Relaxed structures: C2/m Ga2O3(100) on Pbca PdSe2(001)

2 cells of Ga2O3(100) on 1 of PdSe2(001), with [001] along [100]; the film is strained by −0.5% and −2.9% in the plane and +2.1% along its normal. The learned potential PET-MAD placed the film on the substrate, for up to three pairs of terminations. DFT then relaxed up to 6 Å on each side of the interface, with the rest of the substrate held and the rest of the film rigid, and the same atoms of each slab alone.

The interface (32 Ga, 48 O, 12 Pd and 24 Se atoms), relaxed in r2SCAN+rVV10:
116
Lattice="5.7768 0 0 0 5.9009 0 0 0 60.48" pbc="T T F"
Se 3.528 2.279 7.486
Se 5.144 5.23 7.487
Pd 2.916 0.036 8.272
Pd 5.754 2.988 8.276
Se 0.643 0.716 8.931
Se 2.252 3.667 8.931
Se 3.531 0.692 11.297
Se 5.135 3.641 11.298
Pd 0 0 12.002
Pd 2.888 2.95 12.002
Se 0.646 2.25 12.724
Se 2.242 5.2 12.724
Se 3.534 2.25 15.153
Se 5.131 5.2 15.153
Pd 2.888 0 15.875
Pd 0 2.95 15.875
Se 0.646 0.701 16.597
Se 2.242 3.651 16.597
Se 3.534 0.701 19.026
Se 5.131 3.651 19.026
Pd 0 0 19.747
Pd 2.888 2.95 19.747
Se 0.646 2.25 20.469
Se 2.242 5.2 20.469
Se 3.534 2.25 22.898
Se 5.131 5.2 22.898
Pd 2.888 0 23.62
Pd 0 2.95 23.62
Se 0.646 0.7 24.335
Se 2.241 3.651 24.334
Se 3.526 0.725 26.718
Se 5.102 3.688 26.702
Pd 0.011 0.019 27.407
Pd 2.86 2.987 27.405
Se 0.623 2.269 28.112
Se 2.254 5.223 28.173
O 1.238 1.105 30.726
O 4.469 1.112 30.663
O 1.234 4.082 30.71
O 4.469 4.074 30.657
Ga 5.732 2.595 30.895
Ga 5.726 5.545 30.945
Ga 2.869 1.113 31.607
Ga 2.866 4.07 31.602
O 2.878 2.594 32.692
O 2.884 5.54 32.702
O 5.71 2.596 32.812
O 5.71 5.544 32.837
Ga 5.748 1.126 33.886
Ga 5.747 4.063 33.889
Ga 2.782 2.593 34.652
Ga 2.78 5.543 34.655
O 1.563 1.12 34.764
O 4.164 1.119 34.847
O 1.562 4.066 34.767
O 4.164 4.065 34.848
O 2.985 2.603 36.689
O 2.985 5.553 36.689
O 5.614 2.578 36.783
O 5.614 5.528 36.783
Ga 4.386 1.103 36.868
Ga 4.386 4.053 36.868
Ga 1.421 2.593 37.702
Ga 1.421 5.544 37.702
O 1.456 1.118 38.784
O 4.251 1.11 38.812
O 1.456 4.069 38.784
O 4.251 4.061 38.812
Ga 4.285 2.586 39.894
Ga 4.285 5.536 39.894
Ga 1.321 1.125 40.727
Ga 1.321 4.076 40.727
O 0.093 2.602 40.813
O 0.093 5.552 40.813
O 2.721 2.577 40.905
O 2.721 5.528 40.905
O 1.535 1.127 42.754
O 4.163 1.102 42.848
O 1.535 4.078 42.754
O 4.163 4.053 42.848
Ga 2.936 2.578 42.933
Ga 2.936 5.529 42.933
Ga 5.748 1.118 43.767
Ga 5.748 4.069 43.767
O 0.006 2.593 44.849
O 0.006 5.544 44.849
O 2.801 2.585 44.877
O 2.801 5.536 44.877
Ga 2.835 1.11 45.959
Ga 2.835 4.061 45.959
Ga 5.648 2.6 46.793
Ga 5.648 5.551 46.793
O 4.42 1.126 46.878
O 4.42 4.077 46.878
O 1.271 1.102 46.97
O 1.271 4.053 46.97
O 0.089 2.586 48.809
O 0.089 5.536 48.809
O 2.683 2.584 48.878
O 2.683 5.534 48.878
Ga 1.469 1.109 49.023
Ga 1.469 4.06 49.023
Ga 4.276 2.585 49.751
Ga 4.276 5.535 49.751
O 4.311 1.109 50.812
O 4.311 4.06 50.812
O 1.376 1.108 50.982
O 1.376 4.059 50.982
Ga 1.385 2.584 52.086
Ga 1.385 5.534 52.086
Ga 4.281 1.11 52.709
Ga 4.281 4.06 52.709
O 3.018 2.585 52.979
O 5.539 2.584 52.998
O 3.018 5.536 52.979
O 5.539 5.535 52.998

The strained slab of C2/m Ga2O3(100) alone (32 Ga and 48 O atoms), relaxed in r2SCAN+rVV10:
80
Lattice="5.7768 0 0 0 5.9009 0 0 0 35.84" pbc="T T F"
O 1.229 1.122 6.782
O 4.482 1.122 6.761
O 1.229 4.073 6.782
O 4.482 4.073 6.761
Ga 5.741 2.598 7.038
Ga 5.741 5.548 7.038
Ga 2.861 1.122 7.674
Ga 2.861 4.072 7.674
O 2.872 2.597 8.775
O 2.872 5.547 8.775
O 5.715 2.598 8.935
O 5.715 5.549 8.934
Ga 5.75 1.123 9.994
Ga 5.75 4.074 9.994
Ga 2.781 2.597 10.735
Ga 2.781 5.548 10.735
O 1.566 1.123 10.865
O 4.161 1.121 10.939
O 1.566 4.073 10.865
O 4.161 4.072 10.939
O 2.98 2.606 12.78
O 2.98 5.556 12.78
O 5.609 2.581 12.874
O 5.609 5.531 12.874
Ga 4.381 1.106 12.959
Ga 4.381 4.057 12.959
Ga 1.416 2.597 13.793
Ga 1.416 5.547 13.793
O 1.452 1.121 14.875
O 4.247 1.113 14.903
O 1.452 4.072 14.875
O 4.247 4.064 14.903
Ga 4.281 2.589 15.985
Ga 4.281 5.539 15.985
Ga 1.316 1.129 16.819
Ga 1.316 4.079 16.819
O 0.088 2.605 16.904
O 0.088 5.555 16.904
O 2.716 2.581 16.996
O 2.716 5.531 16.996
O 1.53 1.131 18.846
O 1.53 4.081 18.846
O 4.159 1.106 18.939
O 4.159 4.056 18.939
Ga 2.931 2.582 19.024
Ga 2.931 5.532 19.024
Ga 5.743 1.121 19.858
Ga 5.743 4.072 19.858
O 0.002 2.597 20.94
O 0.002 5.547 20.94
O 2.796 2.588 20.968
O 2.796 5.539 20.968
Ga 2.831 1.114 22.05
Ga 2.831 4.064 22.05
Ga 5.643 2.604 22.884
Ga 5.643 5.554 22.884
O 4.415 1.13 22.969
O 4.415 4.08 22.969
O 1.266 1.105 23.061
O 1.266 4.056 23.061
O 0.084 2.589 24.9
O 0.084 5.539 24.9
O 2.678 2.587 24.969
O 2.678 5.537 24.969
Ga 1.464 1.112 25.115
Ga 1.464 4.063 25.115
Ga 4.272 2.588 25.842
Ga 4.272 5.538 25.842
O 4.307 1.113 26.903
O 4.307 4.063 26.903
O 1.372 1.112 27.073
O 1.372 4.062 27.073
Ga 1.38 2.587 28.177
Ga 1.38 5.537 28.177
Ga 4.276 1.113 28.8
Ga 4.276 4.064 28.8
O 3.013 2.588 29.07
O 5.534 2.588 29.089
O 3.013 5.539 29.07
O 5.534 5.538 29.089
